Monoclinic Ca2C2At from first principles

The starting structure is a guess, made by putting other elements into another crystal's structure, with its cell estimated from like compounds, by learned potentials and a fit to DFT's volumes.

Method
Our DFT code relaxed the cell in r2SCAN, with our DFT code's soft PAW datasets, plane waves to 620 eV, Gaussian smearing of 0.1 eV. That geometry also served for the hybrid HSE06 (our DFT code). A copy was also relaxed with PBEsol (our DFT code) and the machine-learned potential PET-MAD-S 1.6.

Computing times, on virtual CPUs of a shared AMD EPYC server
Method | k-points | One run
r2SCAN (our DFT code) | 8×8×5 | 1.7 min on 2 CPUs
r2SCAN (VASP) | 8×8×5 | not given
PBEsol (our DFT code) | 8×8×5 | 70 s on 2 CPUs
r2SCAN+SOC (our DFT code) | 8×8×5 | 88 s on 6 CPUs
HSE06 (our DFT code) | 8×8×5 | 75 s on 16 CPUs
PET-MAD-S 1.6 | n/a | under 1 s on 1 CPU
One run is the wall time to compute the 10-atom cell from scratch, at fixed geometry with those k-points, plus any analysis of its bands, orbitals and charges, which differs between methods.

The formation energy's elemental references include diamond-cubic C. Spin-orbit coupling splits the 6p bands of At by 2 eV or more, so the gaps, masses and densities of states of a method without it are rough. HSE06 tends to make a metal's bands too wide and its moments too large, so a GGA is often nearer to measurement. The density of states is a broadened average over interpolated bands, and can be 20% or more from the value at the Fermi level itself.

Structure
{"space_group": "C2/c (No. 15)", "abc_angstrom": [15.261, 4.308, 7.272], "angles": [90, 101.83, 90], "sites": [["C", "8f", 0.2694, 0.1388, 0.4648], ["Ca", "8f", 0.162, 0.1786, 0.1421], ["At", "4e", 0, 0.725, 0.25]]}

Properties
Property | r2SCAN | HSE06 | PBEsol | PET-MAD-S 1.6
Formation energy (eV/atom) | −0.737 | n/a | −0.520 | −0.714
Volume per atom (Å³) | 23.40 | n/a | 22.43 | 23.43
Bulk modulus (GPa) | n/a | n/a | n/a | 34
Density of states at E_F (states/eV per atom) | 0.50 | 0.41 | 0.48 | n/a

It has no band gap in r2SCAN, and the states at the Fermi level are mainly C p and Ca d. It has none in HSE06 either.

Stability
At 0 K, PBEsol finds a vibration that is very soft or unstable.